Relaxed structures from a DFT study of Sb on Ge's site at the 30° Shockley partial in Ge (Fd-3m)

They can include metastable forms and reference structures, such as a clean host or a free molecule. Learned potentials proposed many of the starting structures, and made any amorphous part.

The defect in the dipole's cell (Ge575Sb, charge +1), relaxed in r2SCAN:
576
Lattice="21.4749 -19.7064 0.976 20.3655 19.7064 -0.8394 0 0 16.0607" pbc="T T T"
Ge 12.514 9.416 -0.338
Ge 28.769 10.256 -0.279
Ge 17.225 6.142 -0.163
Ge 26.491 6.963 -0.189
Ge 26.471 9.413 -0.197
Ge 14.854 10.226 -0.217
Ge 14.884 12.696 -0.194
Ge 21.94 2.86 -0.053
Ge 17.278 3.684 -0.094
Ge 24.242 3.687 -0.08
Ge 24.186 6.14 -0.136
Ge 19.546 6.956 -0.134
Ge 19.527 9.414 -0.15
Ge 21.846 10.232 -0.145
Ge 21.854 12.69 -0.115
Ge 17.224 13.507 -0.125
Ge 24.169 13.512 -0.142
Ge 24.207 15.969 -0.075
Ge 17.289 15.968 -0.046
Ge 19.627 16.807 -0.022
Ge 19.744 -0.417 0.086
Ge 15.199 0.403 0.072
Ge 22.041 0.405 0.063
Ge 12.934 -0.43 0.153
Ge 12.97 -2.901 0.286
Ge 26.885 -2.864 0.265
Ge 29.314 -6.964 0.423
Ge 10.747 -6.301 0.461
Ge 31.652 -6.123 0.524
Ge 10.741 -3.895 0.459
Ge 31.618 -3.631 0.452
Ge 8.41 -7.02 0.585
Ge 6.143 -2.896 0.702
Ge 34.023 -3.019 0.855
Ge 6.205 -0.411 0.878
Ge 3.949 0.428 0.977
Ge 41.301 -0.427 1.113
Ge 39.02 0.427 1.173
Ge 4.235 2.886 1.203
Sb 34.242 -0.388 1.32
Ge 6.604 3.685 1.282
Ge 6.647 6.152 1.369
Ge 34.564 3.77 1.499
Ge 34.587 6.215 1.539
Ge 8.997 6.935 1.58
Ge 11.345 10.259 1.641
Ge 32.244 3.051 1.728
Ge 13.712 6.133 1.746
Ge 29.954 7.017 1.674
Ge 29.942 9.455 1.697
Ge 9.6 -0.654 1.793
Ge 11.434 2.808 1.753
Ge 13.754 3.668 1.831
Ge 27.664 6.159 1.807
Ge 16.041 6.954 1.827
Ge 16.031 9.417 1.806
Ge 25.313 10.227 1.82
Ge 25.314 12.677 1.845
Ge 18.457 2.861 1.938
Ge 25.414 2.867 1.928
Ge 20.769 3.68 1.943
Ge 27.705 3.705 1.863
Ge 20.712 6.136 1.883
Ge 23.025 6.955 1.873
Ge 23.002 9.409 1.859
Ge 18.359 10.232 1.855
Ge 18.378 12.694 1.887
Ge 20.704 13.515 1.903
Ge 30.042 -0.41 2.022
Ge 25.548 0.411 2.018
Ge 20.757 15.974 1.978
Ge 23.079 16.806 1.957
Ge 16.286 -0.42 2.134
Ge 23.249 -0.418 2.06
Ge 11.749 0.382 2.133
Ge 18.585 0.407 2.091
Ge 18.77 -16.807 2.193
Ge 21.095 -15.983 2.172
Ge 21.141 -13.523 2.248
Ge 21.066 -3.69 2.209
Ge 16.421 -2.875 2.225
Ge 23.378 -2.872 2.213
Ge 16.53 -12.682 2.307
Ge 23.468 -12.707 2.264
Ge 16.526 -10.232 2.333
Ge 23.481 -10.245 2.296
Ge 18.838 -9.417 2.292
Ge 25.81 -9.434 2.344
Ge 18.812 -6.963 2.279
Ge 25.795 -6.97 2.323
Ge 14.173 -6.163 2.347
Ge 21.126 -6.146 2.268
Ge 14.129 -3.71 2.292
Ge 28.076 -3.684 2.319
Ge 28.124 -6.151 2.404
Ge 9.582 -3.01 2.433
Ge 30.401 -2.831 2.404
Ge 30.49 -10.285 2.51
Ge 11.895 -9.457 2.457
Ge 11.882 -7.018 2.481
Ge 32.114 0.728 2.459
Ge 32.838 -6.962 2.574
Ge 7.255 -6.216 2.612
Ge 7.277 -3.778 2.655
Ge 35.194 -6.194 2.787
Ge 7.58 0.374 2.801
Ge 35.251 -3.728 2.891
Ge 37.614 -2.905 2.944
Ge 2.836 -0.428 2.978
Ge 0.553 0.418 3.04
Ge 37.92 -0.448 3.177
Ge 7.802 2.821 3.272
Ge 35.697 0.457 3.391
Ge 35.707 2.938 3.469
Ge 10.176 6.077 3.624
Ge 33.429 7.017 3.569
Ge 10.173 3.581 3.686
Ge 31.085 3.909 3.715
Ge 31.087 6.313 3.701
Ge 12.511 6.932 3.725
Ge 12.515 9.417 3.68
Ge 28.787 10.24 3.735
Ge 26.503 6.97 3.824
Ge 26.477 9.42 3.817
Ge 14.853 10.229 3.803
Ge 14.879 12.699 3.836
Ge 14.949 2.852 3.884
Ge 28.862 2.894 3.87
Ge 17.271 3.677 3.923
Ge 24.25 3.684 3.934
Ge 17.218 6.136 3.853
Ge 24.198 6.14 3.877
Ge 19.54 6.953 3.881
Ge 19.526 9.412 3.865
Ge 21.846 10.233 3.869
Ge 21.861 12.692 3.898
Ge 17.216 13.513 3.898
Ge 24.18 13.513 3.87
Ge 24.228 15.972 3.934
Ge 28.884 0.421 4.013
Ge 21.948 2.862 3.96
Ge 17.271 15.975 3.984
Ge 19.61 16.806 4
Ge 19.793 -0.414 4.088
Ge 26.623 -0.417 4.085
Ge 15.074 0.4 4.121
Ge 22.09 0.408 4.065
Ge 22.224 -16.816 4.172
Ge 17.653 -15.963 4.23
Ge 24.564 -15.987 4.195
Ge 17.594 -3.694 4.232
Ge 24.556 -3.697 4.245
Ge 19.896 -2.869 4.205
Ge 12.767 -0.456 4.232
Ge 17.678 -13.508 4.296
Ge 24.621 -13.526 4.275
Ge 19.994 -12.695 4.266
Ge 26.961 -12.716 4.341
Ge 19.996 -10.237 4.297
Ge 22.315 -9.424 4.3
Ge 15.346 -6.968 4.342
Ge 22.291 -6.966 4.285
Ge 24.613 -6.155 4.314
Ge 17.651 -6.147 4.288
Ge 12.971 -2.903 4.308
Ge 26.87 -2.864 4.287
Ge 13.069 -10.258 4.432
Ge 26.984 -10.246 4.366
Ge 15.369 -9.418 4.351
Ge 29.33 -6.953 4.439
Ge 29.324 -9.437 4.488
Ge 10.7 -6.172 4.485
Ge 31.67 -6.104 4.54
Ge 10.683 -3.709 4.491
Ge 31.679 -3.609 4.479
Ge 8.406 -7.02 4.601
Ge 6.186 -2.926 4.708
Ge 6.403 -0.46 4.823
Ge 34.066 -2.865 4.878
Ge 4.102 0.407 4.94
Ge 32.292 0.657 4.998
Ge 41.239 -0.429 5.173
Ge 4.258 2.876 5.206
Ge 34.426 -0.43 5.285
Ge 38.956 0.417 5.253
Ge 6.618 3.678 5.277
Ge 6.658 6.148 5.372
Ge 34.581 3.8 5.499
Ge 32.286 3.019 5.622
Ge 34.592 6.234 5.556
Ge 9.003 6.936 5.59
Ge 29.947 7.029 5.748
Ge 29.94 9.463 5.742
Ge 11.345 10.265 5.656
Ge 11.404 2.79 5.783
Ge 13.701 6.12 5.766
Ge 27.657 6.162 5.83
Ge 16.034 6.944 5.844
Ge 16.03 9.409 5.821
Ge 25.312 10.224 5.835
Ge 30.241 -0.372 5.943
Ge 18.463 2.861 5.95
Ge 13.737 3.649 5.852
Ge 27.698 3.708 5.875
Ge 20.715 6.136 5.895
Ge 23.027 6.954 5.883
Ge 23.002 9.408 5.872
Ge 18.359 10.228 5.868
Ge 18.383 12.689 5.898
Ge 25.309 12.673 5.866
Ge 20.709 13.513 5.914
Ge 25.408 2.869 5.953
Ge 20.772 3.681 5.955
Ge 20.765 15.972 5.985
Ge 23.09 16.807 5.963
Ge 16.324 -0.422 6.099
Ge 23.217 -0.419 6.111
Ge 18.613 0.408 6.073
Ge 25.504 0.413 6.089
Ge 18.761 -16.813 6.222
Ge 21.086 -15.982 6.196
Ge 21.063 -3.69 6.227
Ge 16.426 -2.877 6.231
Ge 23.373 -2.872 6.232
Ge 21.137 -13.522 6.268
Ge 16.535 -12.675 6.319
Ge 23.463 -12.701 6.283
Ge 16.528 -10.226 6.349
Ge 23.481 -10.24 6.312
Ge 18.84 -9.414 6.31
Ge 18.811 -6.961 6.3
Ge 25.803 -6.961 6.337
Ge 21.123 -6.146 6.287
Ge 14.135 -3.713 6.312
Ge 28.096 -3.665 6.33
Ge 11.575 0.355 6.256
Ge 11.896 -9.461 6.445
Ge 25.813 -9.427 6.361
Ge 11.887 -7.024 6.443
Ge 14.178 -6.166 6.355
Ge 28.135 -6.137 6.415
Ge 30.43 -2.807 6.403
Ge 30.493 -10.284 6.524
Ge 32.837 -6.955 6.592
Ge 7.248 -6.223 6.633
Ge 9.55 -3 6.582
Ge 7.255 -3.787 6.704
Ge 35.182 -6.165 6.807
Ge 35.228 -3.694 6.904
Ge 2.906 -0.426 6.934
Ge 7.395 0.412 6.925
Ge 37.588 -2.888 6.973
Ge 0.622 0.417 7.009
Ge 37.746 -0.419 7.239
Ge 9.531 -0.648 7.257
Ge 7.766 2.845 7.305
Ge 35.446 0.455 7.367
Ge 35.66 2.922 7.48
Ge 10.167 6.082 7.643
Ge 33.429 7.024 7.587
Ge 10.155 3.588 7.707
Ge 31.146 3.717 7.708
Ge 31.136 6.177 7.705
Ge 12.506 6.934 7.741
Ge 12.515 9.417 7.692
Ge 26.491 6.964 7.843
Ge 26.471 9.413 7.833
Ge 14.854 10.229 7.813
Ge 28.769 10.258 7.754
Ge 14.883 12.7 7.836
Ge 14.964 2.851 7.895
Ge 28.862 2.897 7.879
Ge 17.279 3.683 7.936
Ge 17.226 6.14 7.867
Ge 24.186 6.141 7.895
Ge 19.546 6.956 7.896
Ge 19.527 9.414 7.88
Ge 21.846 10.232 7.885
Ge 21.855 12.69 7.915
Ge 17.222 13.512 7.904
Ge 24.17 13.512 7.888
Ge 29.058 0.45 7.963
Ge 21.94 2.86 7.978
Ge 24.241 3.687 7.952
Ge 17.286 15.974 7.982
Ge 24.208 15.969 7.954
Ge 19.625 16.807 8.007
Ge 19.742 -0.417 8.118
Ge 26.754 -0.412 8.065
Ge 15.199 0.403 8.103
Ge 22.04 0.405 8.096
Ge 22.24 -16.817 8.18
Ge 17.619 -15.978 8.249
Ge 24.578 -15.989 8.199
Ge 17.585 -3.692 8.25
Ge 19.887 -2.871 8.222
Ge 12.935 -0.43 8.183
Ge 17.664 -13.519 8.313
Ge 24.628 -13.528 8.283
Ge 19.983 -12.7 8.284
Ge 19.995 -10.241 8.313
Ge 22.315 -9.424 8.316
Ge 22.297 -6.964 8.3
Ge 17.64 -6.147 8.305
Ge 24.62 -6.149 8.327
Ge 24.563 -3.689 8.258
Ge 12.97 -2.901 8.317
Ge 26.885 -2.864 8.298
Ge 26.968 -12.724 8.351
Ge 26.987 -10.252 8.379
Ge 15.362 -9.423 8.368
Ge 15.334 -6.973 8.361
Ge 13.05 -10.237 8.451
Ge 29.324 -9.436 8.502
Ge 29.326 -6.952 8.455
Ge 10.747 -6.301 8.49
Ge 10.741 -3.895 8.489
Ge 31.666 -3.599 8.495
Ge 8.409 -7.019 8.616
Ge 31.661 -6.096 8.556
Ge 6.143 -2.896 8.732
Ge 34.036 -2.835 8.903
Ge 6.208 -0.411 8.907
Ge 3.953 0.428 9.005
Ge 41.3 -0.428 9.139
Ge 39.017 0.419 9.199
Ge 4.236 2.886 9.233
Ge 6.605 3.686 9.312
Ge 34.254 -0.385 9.372
Ge 6.649 6.153 9.398
Ge 34.561 3.777 9.528
Ge 34.585 6.216 9.571
Ge 8.997 6.937 9.609
Ge 29.953 7.019 9.709
Ge 29.942 9.457 9.729
Ge 11.346 10.263 9.669
Ge 9.601 -0.655 9.823
Ge 11.435 2.808 9.783
Ge 32.257 3.008 9.756
Ge 13.713 6.133 9.776
Ge 27.663 6.159 9.838
Ge 16.032 9.415 9.833
Ge 13.755 3.667 9.861
Ge 27.705 3.705 9.895
Ge 20.712 6.136 9.914
Ge 16.041 6.953 9.856
Ge 23.024 6.955 9.903
Ge 23.002 9.409 9.89
Ge 18.36 10.233 9.884
Ge 25.313 10.227 9.851
Ge 18.379 12.694 9.914
Ge 25.314 12.677 9.876
Ge 20.704 13.515 9.932
Ge 18.458 2.861 9.968
Ge 25.414 2.867 9.959
Ge 20.769 3.68 9.973
Ge 20.758 15.973 10.005
Ge 23.079 16.805 9.986
Ge 23.248 -0.418 10.092
Ge 30.086 -0.393 10.053
Ge 18.584 0.407 10.123
Ge 25.546 0.412 10.052
Ge 18.77 -16.815 10.223
Ge 21.092 -15.984 10.202
Ge 21.066 -3.69 10.239
Ge 23.377 -2.871 10.243
Ge 16.285 -0.42 10.165
Ge 11.749 0.381 10.163
Ge 21.141 -13.525 10.278
Ge 16.528 -12.682 10.337
Ge 23.467 -12.707 10.294
Ge 23.481 -10.246 10.326
Ge 18.838 -9.417 10.323
Ge 18.813 -6.963 10.31
Ge 21.125 -6.145 10.298
Ge 14.128 -3.709 10.322
Ge 28.08 -3.683 10.349
Ge 16.421 -2.875 10.255
Ge 16.526 -10.232 10.363
Ge 25.81 -9.433 10.374
Ge 25.796 -6.97 10.353
Ge 14.173 -6.163 10.377
Ge 28.124 -6.149 10.433
Ge 30.4 -2.821 10.424
Ge 32.234 0.648 10.383
Ge 30.492 -10.283 10.539
Ge 11.894 -9.453 10.489
Ge 11.881 -7.016 10.511
Ge 9.582 -3.011 10.464
Ge 32.842 -6.957 10.598
Ge 7.254 -6.216 10.644
Ge 7.277 -3.778 10.686
Ge 35.192 -6.173 10.806
Ge 7.58 0.373 10.832
Ge 35.244 -3.705 10.885
Ge 37.611 -2.899 10.972
Ge 2.84 -0.429 11.005
Ge 0.559 0.417 11.062
Ge 37.898 -0.441 11.195
Ge 35.645 0.407 11.276
Ge 7.802 2.821 11.302
Ge 35.702 2.892 11.475
Ge 33.426 7.021 11.596
Ge 10.173 3.581 11.716
Ge 31.095 3.891 11.728
Ge 10.176 6.077 11.653
Ge 31.091 6.298 11.726
Ge 12.515 9.416 11.707
Ge 12.511 6.932 11.755
Ge 26.477 9.42 11.847
Ge 14.854 10.228 11.827
Ge 28.786 10.241 11.767
Ge 14.88 12.697 11.848
Ge 14.949 2.852 11.914
Ge 28.867 2.893 11.898
Ge 17.218 6.137 11.883
Ge 24.197 6.14 11.908
Ge 19.54 6.954 11.912
Ge 26.502 6.97 11.854
Ge 19.526 9.413 11.894
Ge 21.845 10.233 11.9
Ge 21.861 12.692 11.928
Ge 17.217 13.511 11.925
Ge 24.179 13.513 11.901
Ge 28.899 0.422 12.031
Ge 21.948 2.862 11.991
Ge 17.271 3.677 11.954
Ge 24.25 3.685 11.964
Ge 17.275 15.972 12.001
Ge 24.227 15.972 11.964
Ge 19.612 16.805 12.028
Ge 19.792 -0.414 12.119
Ge 26.635 -0.415 12.111
Ge 22.089 0.408 12.096
Ge 22.225 -16.817 12.2
Ge 24.564 -15.987 12.225
Ge 19.896 -2.869 12.235
Ge 15.073 0.4 12.152
Ge 17.639 -15.975 12.254
Ge 17.674 -13.518 12.323
Ge 24.621 -13.526 12.305
Ge 19.99 -12.699 12.295
Ge 19.994 -10.241 12.326
Ge 22.314 -9.425 12.33
Ge 22.291 -6.968 12.315
Ge 24.612 -6.155 12.343
Ge 17.651 -6.147 12.318
Ge 17.593 -3.694 12.263
Ge 24.555 -3.697 12.274
Ge 12.971 -2.903 12.339
Ge 26.869 -2.864 12.313
Ge 12.766 -0.456 12.262
Ge 26.961 -12.717 12.371
Ge 26.984 -10.247 12.395
Ge 15.368 -9.418 12.38
Ge 15.346 -6.968 12.372
Ge 13.068 -10.256 12.462
Ge 29.324 -9.437 12.517
Ge 29.33 -6.954 12.467
Ge 10.699 -6.171 12.516
Ge 10.683 -3.709 12.522
Ge 31.68 -3.61 12.496
Ge 8.406 -7.019 12.633
Ge 31.67 -6.104 12.563
Ge 6.186 -2.925 12.739
Ge 34.072 -2.871 12.887
Ge 6.402 -0.459 12.854
Ge 4.101 0.407 12.971
Ge 32.303 0.644 12.952
Ge 34.438 -0.433 13.231
Ge 41.247 -0.43 13.193
Ge 4.257 2.876 13.236
Ge 38.968 0.418 13.253
Ge 6.618 3.676 13.307
Ge 6.657 6.146 13.402
Ge 34.581 3.794 13.495
Ge 32.292 2.994 13.633
Ge 34.592 6.229 13.576
Ge 9.002 6.934 13.619
Ge 11.345 10.261 13.685
Ge 11.403 2.79 13.813
Ge 13.701 6.121 13.796
Ge 29.949 7.023 13.771
Ge 16.028 9.411 13.848
Ge 29.942 9.459 13.77
Ge 13.737 3.649 13.882
Ge 27.699 3.707 13.9
Ge 20.715 6.137 13.926
Ge 27.658 6.161 13.86
Ge 16.033 6.946 13.874
Ge 23.026 6.954 13.914
Ge 23.001 9.408 13.903
Ge 18.359 10.227 13.899
Ge 25.311 10.224 13.866
Ge 18.383 12.688 13.926
Ge 25.308 12.673 13.897
Ge 20.708 13.513 13.944
Ge 30.262 -0.368 13.956
Ge 18.462 2.862 13.98
Ge 25.409 2.868 13.982
Ge 20.772 3.681 13.986
Ge 20.765 15.972 14.014
Ge 23.09 16.807 13.993
Ge 16.323 -0.422 14.129
Ge 23.22 -0.419 14.139
Ge 18.613 0.408 14.104
Ge 25.508 0.413 14.113
Ge 18.762 -16.813 14.242
Ge 21.087 -15.982 14.224
Ge 21.137 -13.523 14.296
Ge 16.535 -12.677 14.344
Ge 23.463 -12.702 14.312
Ge 23.48 -10.24 14.342
Ge 18.84 -9.415 14.339
Ge 18.811 -6.961 14.329
Ge 21.123 -6.146 14.316
Ge 14.134 -3.713 14.343
Ge 21.063 -3.691 14.257
Ge 16.426 -2.877 14.262
Ge 23.373 -2.872 14.261
Ge 11.574 0.355 14.287
Ge 16.528 -10.228 14.377
Ge 25.812 -9.428 14.39
Ge 25.801 -6.962 14.366
Ge 14.178 -6.166 14.385
Ge 28.134 -6.14 14.442
Ge 28.091 -3.668 14.356
Ge 30.423 -2.807 14.412
Ge 11.896 -9.461 14.475
Ge 11.886 -7.025 14.474
Ge 30.492 -10.287 14.553
Ge 32.834 -6.96 14.615
Ge 9.549 -3 14.613
Ge 7.247 -6.222 14.665
Ge 7.254 -3.787 14.735
Ge 35.187 -6.19 14.826
Ge 35.246 -3.722 14.89
Ge 37.6 -2.901 14.999
Ge 2.903 -0.425 14.965
Ge 0.617 0.417 15.037
Ge 7.393 0.412 14.957
Ge 35.541 0.5 15.231
Ge 9.529 -0.648 15.288
Ge 37.802 -0.435 15.252
Ge 7.765 2.844 15.335
Ge 35.667 2.959 15.491
Ge 33.432 7.017 15.611
Ge 10.154 3.588 15.738
Ge 31.145 3.71 15.716
Ge 10.166 6.081 15.673
Ge 31.137 6.173 15.729
Ge 12.505 6.933 15.772
Ge 14.964 2.852 15.926
Ge 28.861 2.897 15.906
Ge 29.062 0.45 15.974
Ge 26.756 -0.413 16.09
Ge 22.238 -16.817 16.209
Ge 24.576 -15.99 16.23
Ge 17.633 -15.968 16.272
Ge 17.668 -13.511 16.34
Ge 24.626 -13.529 16.313
Ge 19.987 -12.697 16.313
Ge 19.996 -10.239 16.342
Ge 22.316 -9.423 16.346
Ge 22.297 -6.964 16.33
Ge 17.64 -6.147 16.335
Ge 17.585 -3.692 16.28
Ge 24.563 -3.69 16.288
Ge 19.887 -2.871 16.252
Ge 26.966 -12.727 16.381
Ge 26.983 -10.256 16.409
Ge 15.362 -9.425 16.396
Ge 15.334 -6.974 16.39
Ge 24.62 -6.149 16.357
Ge 13.052 -10.242 16.48
Ge 29.32 -9.446 16.532
